Relaxed structures from a DFT study of an ordered monolayer of the carboxylic acid C13H26O2 (R-COOH → RCOO* + ½ H2, R = dodecyl) on bare W(110)

They can include metastable forms, forms that only their symmetry keeps from distorting, and reference structures, such as a clean host or a free molecule. Many lattices were held, and may come from another functional. Learned potentials proposed many of the starting structures, and made any amorphous part.

A slab (13 C, 25 H, 2 O and 12 W atoms), relaxed in rev-vdW-DF2 with the first 6 atoms held:
52
Lattice="0.9126 5.1624 0 -3.6504 2.5812 0 0 0 42" pbc="T T F"
W -1.825 1.291 1
W -2.738 3.872 1
W 0 3.872 1
W 0 0 3.235
W -0.913 2.581 3.235
W -1.825 5.162 3.235
W -2.737 3.872 5.454
W 0.004 3.876 5.5
W -0.916 6.449 5.499
W -0.914 2.578 7.586
W -3.633 2.586 7.751
W -1.844 5.154 7.753
O -1.57 5.006 9.841
O 0.667 5.231 9.832
C -0.445 5.067 10.448
C -0.403 4.919 11.945
H -1.628 3.139 11.975
H 0.573 4.471 12.198
H -2.51 4.61 12.366
H -0.392 5.934 12.391
C -1.548 4.092 12.532
C -1.33 3.818 14.02
H -2.542 2.028 14.117
H -0.357 3.303 14.154
H -3.402 3.502 14.574
H -1.231 4.779 14.564
C -2.429 2.981 14.672
C -2.157 2.674 16.145
H -1.185 2.15 16.234
H -2.464 6.049 16.241
H -2.037 3.623 16.702
H 0.344 4.94 16.732
C -2.335 6.993 16.807
H -1.072 6.139 18.343
C -2.043 6.668 18.272
H 0.386 2.301 18.371
H -2.823 2.449 18.838
C 0.521 3.243 18.939
H -0.45 3.773 18.872
C -2.828 5.496 20.402
H -0.399 1.13 20.511
H -1.859 4.963 20.465
H -1.234 2.603 21.009
H -2.687 6.438 20.967
C -0.262 2.074 21.076
C 0.039 1.747 22.539
H -2.642 3.798 22.6
H -0.291 5.118 22.657
H 0.175 2.688 23.104
C -1.052 0.904 23.199
H -2.018 1.435 23.202
H -0.802 0.658 24.243

A slab (13 C, 25 H, 2 O and 12 W atoms), relaxed in rev-vdW-DF2 with the first 6 atoms held:
52
Lattice="0.9126 5.1624 0 -3.6504 2.5812 0 0 0 42" pbc="T T F"
W -1.825 1.291 1
W -2.738 3.872 1
W 0 3.872 1
W 0 0 3.235
W -0.913 2.581 3.235
W -1.825 5.162 3.235
W -2.727 3.887 5.469
W -0.001 3.872 5.504
W -0.924 6.447 5.48
W -0.901 2.573 7.617
W 0.858 5.191 7.642
W -1.86 5.129 7.831
O -1.207 3.74 9.421
O -2.524 6.561 9.417
C -0.107 4.568 9.651
H -1.364 1.29 10.619
C -0.22 5.417 10.912
H -2.659 3.096 11.242
H -1.109 5.057 11.461
C -3.56 2.853 11.83
H -2.481 7.016 12.273
H -0.215 2.312 12.454
C -0.104 1.317 12.931
H -1.658 4.121 13.442
H -1.062 1.131 13.456
C -2.624 3.956 13.958
H -2.53 2.973 14.46
H -2.927 6.028 14.496
C -2.835 5.049 15.006
H -0.156 2.304 15.514
H -0.752 5.294 15.549
C -1.724 5.128 16.053
H -1.632 4.15 16.565
H -2.045 7.202 16.58
C -1.953 6.225 17.093
H -2.928 6.058 17.593
H -0.789 1.329 17.653
C -0.851 6.312 18.149
H -2.112 3.218 18.678
H -0.752 5.333 18.657
C -2.012 2.241 19.191
H -2.075 7.225 19.682
H 0.06 2.505 19.761
C -0.918 2.341 20.254
H -1.261 4.418 20.736
H -0.828 1.373 20.784
C -1.165 3.456 21.272
H -2.14 3.289 21.765
H -2.734 6.332 21.868
C -0.068 3.567 22.331
H 0.013 2.637 22.919
H -0.268 4.391 23.034

A slab (13 C, 25 H, 2 O and 12 W atoms), relaxed in rev-vdW-DF2 with the first 6 atoms held:
52
Lattice="0.9126 5.1624 0 -3.6504 2.5812 0 0 0 42" pbc="T T F"
W -1.825 1.291 1
W -2.738 3.872 1
W 0 3.872 1
W 0 0 3.235
W -0.913 2.581 3.235
W -1.825 5.162 3.235
W -2.738 3.872 5.454
W 0.003 3.876 5.5
W -0.917 6.448 5.5
W -0.914 2.579 7.586
W -3.635 2.587 7.748
W -1.845 5.155 7.756
O -1.572 5.024 9.847
O 0.665 5.245 9.828
C -0.443 5.086 10.45
C -0.408 4.889 11.942
H -2.831 2.523 12.103
H -0.448 3.791 12.107
H -1.343 5.29 12.372
H -0.076 1.406 12.5
C -0.083 0.306 12.625
C 0.896 5.107 14.108
H -2.769 6.584 14.213
H -1.52 2.741 14.279
H -0.016 5.467 14.625
H -2.429 4.183 14.75
C -2.43 3.076 14.816
C -2.337 2.651 16.281
H -1.437 6.706 16.339
H -0.187 2.855 16.441
H -3.243 2.989 16.822
C -1.092 3.176 16.995
H -1.088 4.284 16.962
C -0.99 2.71 18.447
H -0.995 1.602 18.475
H -2.49 5.494 18.614
H -1.895 3.028 19
H 0.257 4.335 19.149
C 0.254 3.227 19.169
C 0.354 2.747 20.617
H -3.29 4.22 20.635
H -1.15 5.541 20.803
H -0.558 3.05 21.168
C -2.062 5.851 21.35
H -2.063 6.96 21.325
H -1.95 4.271 22.819
C -1.968 5.378 22.801
H 0.189 5.637 23.011
H -2.886 5.674 23.341
C -0.741 5.926 23.528
H -1.679 1.865 23.569
H -0.681 5.554 24.563

A slab (26 C, 50 H, 4 O and 28 W atoms), relaxed in rev-vdW-DF2 with the first 14 atoms held:
108
Lattice="0 7.7436 0 -6.3882 2.5812 0 0 0 42" pbc="T T F"
W -1.825 1.291 1
W -5.476 3.872 1
W -2.738 3.872 1
W 0 3.872 1
W -3.65 6.453 1
W -0.913 6.453 1
W -4.563 9.034 1
W 0 0 3.235
W -3.65 2.581 3.235
W -0.913 2.581 3.235
W -4.563 5.162 3.235
W -1.825 5.162 3.235
W -5.476 7.744 3.235
W -2.738 7.744 3.235
W -1.824 1.289 5.481
W -5.462 3.852 5.505
W -2.744 3.885 5.474
W -6.376 6.441 5.49
W -0.905 6.443 5.483
W -3.662 6.467 5.488
W -4.582 9.05 5.507
W -0.938 2.588 7.605
W -1.823 5.164 7.631
W -2.707 7.737 7.605
W -4.548 5.169 7.722
W -5.495 7.737 7.741
W -0.029 0.013 7.8
W -3.623 2.574 7.756
O -3.88 2.584 9.797
O -4.771 5.345 9.799
O -6.12 2.583 9.885
O -5.224 7.541 9.851
C -4.949 6.44 10.442
C -4.976 2.555 10.46
H -3.064 5.057 11.663
H -3.121 8.947 11.812
C -4.743 6.39 11.93
H -2.599 6.744 11.88
C -4.864 2.459 11.959
H -2.752 2.894 12.065
C -3.297 5.966 12.245
H -5.446 5.645 12.349
H -5.606 9.46 12.304
C -3.44 2.092 12.386
H -5.181 3.425 12.397
H -4.984 7.366 12.375
H -1.336 4.442 13.381
H -1.515 8.325 13.534
C -3.059 5.701 13.73
H -0.94 6.125 13.731
C -3.247 1.823 13.876
H -1.132 2.268 13.875
C -1.615 5.298 14.026
H -3.743 4.898 14.07
C -1.797 1.436 14.179
H -3.923 8.752 14.204
H -3.324 6.594 14.326
H -3.532 2.71 14.473
H -6.01 6.295 15.123
H -6.177 10.171 15.228
C -1.367 4.94 15.491
H -5.643 7.979 15.505
C -1.52 1.077 15.637
H -5.791 4.111 15.594
H -2.035 4.105 15.781
C -6.305 7.136 15.781
C -0.062 0.69 15.89
H -2.179 7.984 15.941
H -1.657 5.792 16.134
H -1.794 1.927 16.291
H -4.296 5.548 16.861
H -4.418 9.418 16.937
C -6.053 6.755 17.239
C -6.162 2.89 17.342
H -4.049 3.359 17.317
H -3.944 7.232 17.256
H -0.324 3.328 17.516
C -4.599 6.381 17.525
C -4.704 2.512 17.602
H -0.428 7.207 17.633
H -6.352 7.595 17.895
H -0.059 1.147 18.006
H -2.586 4.787 18.606
H -2.68 8.654 18.669
H -2.315 2.595 19.044
C -4.344 5.991 18.981
H -2.234 6.471 18.998
C -4.429 2.125 19.055
C -2.972 1.75 19.328
H -4.999 5.14 19.251
C -2.89 5.62 19.268
H -5.082 9.019 19.334
H -4.649 6.823 19.643
H -4.724 2.958 19.72
H -0.865 4.017 20.331
H -0.943 7.884 20.392
C -2.637 5.228 20.724
C -2.704 1.366 20.784
H -0.568 1.817 20.839
H -0.504 5.686 20.818
C -1.249 0.974 21.043
H -3.304 4.389 20.991
C -1.184 4.837 20.995
H -3.37 8.272 21.063
H -2.987 2.206 21.444
H -2.927 6.065 21.385
H -1.038 4.504 22.035
H -1.09 0.662 22.087

A slab (26 C, 50 H, 4 O and 28 W atoms), relaxed in rev-vdW-DF2 with the first 14 atoms held:
108
Lattice="4.563 10.3248 0 -3.6504 2.5812 0 0 0 42" pbc="T T F"
W -1.825 1.291 1
W -2.738 3.872 1
W 0 3.872 1
W -0.913 6.453 1
W 1.825 6.453 1
W 0.913 9.034 1
W 3.65 9.034 1
W 0 0 3.235
W -0.913 2.581 3.235
W -1.825 5.162 3.235
W 0.913 5.162 3.235
W 0 7.744 3.235
W 2.738 7.744 3.235
W 1.825 10.325 3.235
W -1.821 1.287 5.466
W -2.741 3.875 5.464
W 0.003 3.876 5.509
W -0.917 6.447 5.509
W 1.825 6.453 5.454
W 0.917 9.04 5.507
W 3.646 9.03 5.506
W 0.007 0.033 7.609
W -0.918 2.555 7.613
W 0 7.747 7.599
W 0.938 5.171 7.749
W 2.711 7.736 7.744
W -1.849 5.133 7.781
W 1.85 10.355 7.775
O 0.704 5.235 9.841
O 2.933 7.739 9.837
O 1.519 10.555 9.844
O -1.535 5.026 9.853
C 0.386 10.542 10.448
C -0.411 5.132 10.461
H 3.424 10.386 11.452
H -3.053 2.424 11.72
H -0.917 7.321 11.909
C 0.347 10.918 11.899
C -0.406 5.214 11.959
H 0.816 7.002 12.054
C 4.162 9.86 12.084
H -1.375 4.848 12.333
H 3.029 8.016 12.315
H 0.392 4.564 12.36
C -0.176 6.669 12.41
H 1.151 10.389 12.44
H -1.211 1.972 13.213
H 0.519 1.788 13.521
C 3.979 10.248 13.551
C -0.478 1.422 13.834
H -0.85 8.905 13.82
C -0.288 6.828 13.926
H 2.988 9.891 13.898
H 0.879 8.642 14.069
H 1.069 12.288 14.172
H -1.275 6.452 14.261
H 0.464 6.189 14.43
C -0.123 8.278 14.372
H -1.317 3.808 15.063
C -0.7 1.744 15.312
H 0.411 3.603 15.371
H -1.699 1.373 15.618
C -0.59 3.227 15.664
H 2.758 8.001 15.662
H 0.026 1.172 15.923
C -0.313 8.508 15.87
H 0.831 10.342 15.966
H 2.337 5.558 16.173
C -0.176 9.981 16.256
H 0.417 7.902 16.441
H -1.407 5.576 16.952
C -0.821 3.498 17.151
H 0.316 5.337 17.267
H -1.827 3.132 17.435
C -0.693 4.97 17.543
H 2.675 9.748 17.501
H -0.106 2.897 17.746
C 3.248 7.673 17.742
H 0.743 12.088 17.83
H 2.241 7.312 18.031
C 3.381 9.151 18.11
H 0.313 9.659 18.342
H -1.472 7.304 18.868
C -0.928 5.213 19.034
H 0.244 7.026 19.184
H -1.943 4.862 19.306
H 2.587 11.513 19.364
C -0.773 6.675 19.453
H -0.228 4.588 19.621
C 3.137 9.429 19.592
H -0.263 0.925 19.705
H 2.123 9.079 19.866
C 3.282 10.902 19.973
H 3.837 8.823 20.199
H 2.161 6.452 20.797
C -1.007 6.909 20.946
H -2.012 2.967 21.245
H 1.619 4 21.208
H 0.219 8.701 21.158
C -0.813 8.368 21.359
H -0.325 6.262 21.528
C 3.032 11.173 21.457
H -0.308 2.643 21.631
H 2.007 10.849 21.718
C -1.342 2.317 21.832
H 3.712 10.544 22.061
H -1.008 8.518 22.432
H -1.547 2.498 22.898

A slab (26 C, 50 H, 4 O and 28 W atoms), relaxed in rev-vdW-DF2 with the first 14 atoms held:
108
Lattice="-9.1259 2.5812 0 -0.9126 -5.1624 0 0 0 42" pbc="T T F"
W -2.738 -3.872 1
W -9.126 -1.291 1
W -6.388 -1.291 1
W -3.65 -1.291 1
W -0.913 -1.291 1
W -7.301 1.291 1
W -4.563 1.291 1
W -7.301 -2.581 3.235
W -4.563 -2.581 3.235
W -1.825 -2.581 3.235
W -8.213 0 3.235
W -5.476 0 3.235
W -2.738 0 3.235
W 0 0 3.235
W -2.739 -3.875 5.503
W -9.14 -1.277 5.475
W -6.385 -1.289 5.488
W -3.639 -1.308 5.496
W -0.897 -1.301 5.492
W -7.313 1.303 5.49
W -4.57 1.29 5.47
W -7.268 -2.562 7.607
W -5.46 0.014 7.627
W -2.751 -0.007 7.6
W -0.921 -5.154 7.734
W -1.825 -2.596 7.735
W -8.19 -0.002 7.74
W -4.589 -2.579 7.787
O -2.064 -2.426 9.809
O -8.208 0.233 9.827
O -8.842 2.389 9.813
O -4.293 -2.68 9.877
C -8.399 1.351 10.422
C -3.164 -2.527 10.461
H -5.914 0.993 11.422
H -1.117 -3.235 11.918
C -7.981 1.494 11.859
C -3.101 -2.4 11.958
H -8.783 -2.589 12.054
H -6.84 -0.34 12.129
H -2.878 -1.333 12.169
C -6.676 0.753 12.189
H -4.097 -2.609 12.383
H -8.797 1.136 12.515
H -2.329 -4.331 12.586
C -2.001 -3.272 12.579
H -4.12 0.494 13.253
H -6.859 -2.922 13.574
C -6.161 1.152 13.573
H -8.728 -1.02 13.817
C -1.612 -2.828 13.988
H -1.348 -1.751 13.962
C -4.909 0.399 14.026
H -5.135 -0.685 14.099
H -6.961 1.005 14.326
C -9.556 -1.033 14.553
H -2.479 -2.902 14.672
H -9.837 -2.1 14.669
H -2.368 0.128 15.15
H -5.02 -3.184 15.266
C -4.379 0.907 15.368
H -7.032 -1.266 15.655
H -8.767 0.577 15.757
C -9.041 -0.49 15.884
C -3.177 0.132 15.906
H -3.458 -0.93 16.051
H -5.195 0.877 16.117
C -7.834 -1.258 16.421
H -0.727 -3.084 16.635
H -8.112 -2.321 16.575
H -0.643 -0.112 17.043
H -3.261 -3.403 17.067
C -2.643 0.701 17.221
H -5.282 -1.476 17.522
H -6.998 0.377 17.56
C -7.286 -0.681 17.723
C -1.456 -0.073 17.793
H -1.755 -1.126 17.965
H -3.459 0.724 17.968
C -6.09 -1.449 18.28
H -6.379 -2.506 18.448
H -8.091 -0.656 18.482
H -1.531 -3.59 18.921
H -8.961 -2.881 18.941
C -1.834 -4.642 19.095
H -3.546 -1.654 19.418
H -5.257 0.197 19.405
C -5.552 -0.857 19.58
C -8.869 2.327 19.683
H -2.651 -4.597 19.84
H -9.173 1.276 19.856
C -4.366 -1.622 20.161
H -4.658 -2.677 20.333
H -6.366 -0.819 20.329
H -8.932 -1.199 20.807
H -7.257 -3.114 20.873
C -9.253 -2.242 20.988
H -1.82 -1.824 21.317
H -3.56 0.029 21.297
C -3.843 -1.026 21.468
C -8.097 -3.043 21.582
H -0.953 -4.762 21.72
H -7.499 1.091 21.823
C -2.653 -1.794 22.038
H -4.663 -1.002 22.209
H -2.928 -2.836 22.265
H -7.718 -2.585 22.508
H -2.278 -1.338 22.966

A slab (13 C, 25 H, 2 O and 16 W atoms), relaxed in rev-vdW-DF2 with the first 8 atoms held:
56
Lattice="-5.4756 0 0 -0.9126 -5.1624 0 0 0 42" pbc="T T F"
W -5.476 -3.872 1
W -2.738 -3.872 1
W -3.65 -1.291 1
W -0.913 -1.291 1
W -4.563 -2.581 3.235
W -1.825 -2.581 3.235
W -2.738 0 3.235
W 0 0 3.235
W -5.478 -3.876 5.504
W -2.741 -3.863 5.512
W -3.63 -1.283 5.463
W -0.911 -1.304 5.481
W -1.816 -2.582 7.707
W -4.536 -2.541 7.697
W -2.782 -0.05 7.69
W -0.066 -0.034 7.664
O -4.291 -3.956 9.341
O -1.182 -3.882 9.37
C -5.448 -3.203 9.615
H -1.133 -0.84 10.419
C -5.386 -2.535 10.966
H -4.419 -2.004 11.022
H -2.014 -2.111 11.28
C -1.053 -1.564 11.251
H -5.362 -3.337 11.732
H -2.769 -4.164 11.928
H -5.306 -0.34 12.541
C -0.84 -0.798 12.556
C -2.787 -4.861 12.788
H -2.891 -0.139 12.799
H -0.84 -1.501 13.412
H -3.481 -2.238 13.494
C -2.548 -4.097 14.09
H -1.517 -3.689 14.087
H -4.569 -3.356 14.325
C -3.534 -2.957 14.334
H -2.585 -4.803 14.942
H -4.21 -0.35 15.07
C -3.288 -2.221 15.65
H -2.252 -1.826 15.659
H -5.303 -1.47 15.888
C -4.267 -1.076 15.904
H -3.34 -2.942 16.489
H -5.85 -3.635 16.666
H -3.901 -5.12 17.244
C -4.024 -0.353 17.228
H -1.478 -4.765 17.457
C -5.917 -4.373 17.488
H -4.08 -1.081 18.06
H -1.155 -1.782 18.267
C -5.686 -3.668 18.825
H -4.651 -3.278 18.852
H -2.233 -2.908 19.12
C -1.198 -2.529 19.076
H -5.754 -4.41 19.642
H -0.991 -2.009 20.025

A slab (13 C, 25 H, 2 O and 16 W atoms), relaxed in rev-vdW-DF2 with the first 8 atoms held:
56
Lattice="5.4756 0 0 -1.8252 5.1624 0 0 0 42" pbc="T T F"
W 0.913 1.291 1
W 3.65 1.291 1
W 0 3.872 1
W 2.738 3.872 1
W 0 0 3.235
W 2.738 0 3.235
W -0.913 2.581 3.235
W 1.825 2.581 3.235
W -0.01 3.876 5.436
W 0.916 1.286 5.518
W 3.649 1.293 5.508
W 2.728 3.871 5.514
W -0.001 0.014 7.699
W 1.869 2.597 7.702
W -0.848 2.664 7.675
W 0.871 5.108 7.706
O 4.814 1.292 9.341
O 2.458 1.351 9.36
C 3.615 0.597 9.608
H -0.048 4.006 10.473
H 2.541 4.206 10.837
C 1.807 5.027 10.929
C 0.441 4.482 11.347
H 1.61 0.161 11.64
H 4.025 0.554 11.701
H 1.08 2.568 12.106
H 4.018 2.684 12.151
C 0.534 3.459 12.476
C -0.838 3.037 12.999
H 1.139 3.864 13.312
H -1.366 3.923 13.405
H -0.235 1.068 13.665
H 2.715 1.154 13.763
C 4.708 1.952 14.072
C 3.341 1.519 14.602
H -0.144 2.309 14.915
H 2.808 2.401 15.009
H 2.142 4.72 15.272
H -0.382 4.79 15.384
C 3.43 0.439 15.68
C 0.245 5.159 16.22
H 4.056 0.807 16.516
H 1.535 0.877 16.628
H 0.868 3.197 16.884
H 3.817 3.3 17.023
C 0.343 4.081 17.299
C -1.015 3.651 17.854
H 0.98 4.447 18.127
H -1.531 4.533 18.282
H -0.408 1.676 18.49
H 2.53 1.779 18.653
C 4.553 2.557 18.919
C 3.185 2.141 19.462
H -0.281 2.907 19.748
H 2.675 2.994 19.941
H 3.27 1.338 20.212

A slab (13 C, 25 H, 2 O and 16 W atoms), relaxed in rev-vdW-DF2 with the first 8 atoms held:
56
Lattice="5.4756 0 0 -1.8252 5.1624 0 0 0 42" pbc="T T F"
W 0.913 1.291 1
W 3.65 1.291 1
W 0 3.872 1
W 2.738 3.872 1
W 0 0 3.235
W 2.738 0 3.235
W -0.913 2.581 3.235
W 1.825 2.581 3.235
W 0.899 1.3 5.507
W 3.653 1.296 5.51
W -0.005 3.889 5.487
W 2.743 3.873 5.452
W 1.766 2.563 7.684
W 4.425 2.651 7.727
W 0.951 5.121 7.676
W 3.612 5.105 7.801
O 1.512 0.985 8.91
C 4.455 0.559 9.578
O 4.399 1.883 9.662
H 0.546 4.098 10.442
H 3.087 4.021 10.75
C 2.503 4.953 10.865
C 1.075 4.566 11.296
H 2.325 0.312 11.555
H 4.806 0.393 11.662
H 1.653 2.666 12.125
H -0.875 2.788 12.101
C 1.106 3.572 12.457
C -0.28 3.164 12.954
H 1.696 3.99 13.296
H -0.816 4.056 13.336
H 0.322 1.211 13.659
H 3.27 1.292 13.717
C -0.22 2.098 14.047
C 3.884 1.662 14.562
H 0.389 2.469 14.894
H 3.343 2.544 14.961
H 2.68 4.867 15.242
H 0.154 4.942 15.347
C 3.968 0.587 15.645
C 2.607 0.148 16.183
H 4.591 0.957 16.481
H 2.073 1.029 16.591
H 1.401 3.347 16.846
H -1.125 3.455 16.988
C 0.878 4.232 17.261
C -0.479 3.803 17.818
H 1.517 4.596 18.089
H -0.993 4.685 18.249
H 0.128 1.827 18.449
H 3.067 1.931 18.621
C -0.385 2.708 18.881
C 3.725 2.292 19.428
H 0.259 3.057 19.708
H 3.216 3.144 19.909
H 3.813 1.488 20.176
